Relaxed crystal structures

ErTi4N6 (Cmcm), relaxed in r2SCAN:
{"group": "Cmcm", "cell": {"a": 3.004, "b": 9.927, "c": 15.357}, "sites": [["Er", "4c", 0, 0.1502, 0.25], ["Ti", "8f", 0, 0.1075, 0.6345], ["Ti", "8f", 0, 0.3705, 0.5492], ["N", "4a", 0, 0, 0], ["N", "4c", 0, 0.8243, 0.25], ["N", "8f", 0, 0.2678, 0.0839], ["N", "8f", 0, 0.4655, 0.6567]]}

Ti5CN4 (R-3m), relaxed in r2SCAN:
{"group": "R-3m", "cell": {"a": 3.007, "c": 36.798}, "sites": [["Ti", "3a", 0, 0, 0], ["Ti", "6c", 0, 0, 0.1998], ["Ti", "6c", 0, 0, 0.3994], ["C", "3b", 0, 0, 0.5], ["N", "6c", 0, 0, 0.0988], ["N", "6c", 0, 0, 0.3001]]}

Ti7VN8 (Fm-3m), relaxed in r2SCAN:
{"group": "Fm-3m", "cell": {"a": 8.452}, "sites": [["Ti", "4a", 0, 0, 0], ["Ti", "24d", 0, 0.25, 0.25], ["V", "4b", 0.5, 0.5, 0.5], ["N", "8c", 0.25, 0.25, 0.25], ["N", "24e", 0.249, 0, 0]]}

Ti7VN8 (Fm-3m), relaxed in PBEsol:
{"group": "Fm-3m", "cell": {"a": 8.375}, "sites": [["Ti", "4a", 0, 0, 0], ["Ti", "24d", 0, 0.25, 0.25], ["V", "4b", 0.5, 0.5, 0.5], ["N", "8c", 0.25, 0.25, 0.25], ["N", "24e", 0.2505, 0, 0]]}

Ti7TaN8 (Fm-3m), relaxed in PBEsol:
{"group": "Fm-3m", "cell": {"a": 8.458}, "sites": [["Ti", "4a", 0, 0, 0], ["Ti", "24d", 0, 0.25, 0.25], ["Ta", "4b", 0.5, 0.5, 0.5], ["N", "8c", 0.25, 0.25, 0.25], ["N", "24e", 0.2478, 0, 0]]}

Ti4VN4 (I4/m), relaxed in r2SCAN:
{"group": "I4/m", "cell": {"a": 6.623, "c": 4.227}, "sites": [["Ti", "8h", 0.1902, 0.3905, 0], ["V", "2a", 0, 0, 0], ["N", "8h", 0.1007, 0.7, 0]]}

HfTi3N2 (Amm2), relaxed in r2SCAN:
{"group": "Amm2", "cell": {"a": 3.086, "b": 6.994, "c": 7.258}, "sites": [["Hf", "2a", 0, 0, 0], ["Ti", "2a", 0, 0, 0.4114], ["Ti", "4e", 0.5, 0.2008, 0.7064], ["N", "2a", 0, 0, 0.698], ["N", "2b", 0.5, 0, 0.2186]]}

Ti5N4 (I4/m), relaxed in r2SCAN:
{"group": "I4/m", "cell": {"a": 6.667, "c": 4.249}, "sites": [["Ti", "8h", 0.1881, 0.3902, 0], ["Ti", "2a", 0, 0, 0], ["N", "8h", 0.1005, 0.7003, 0]]}
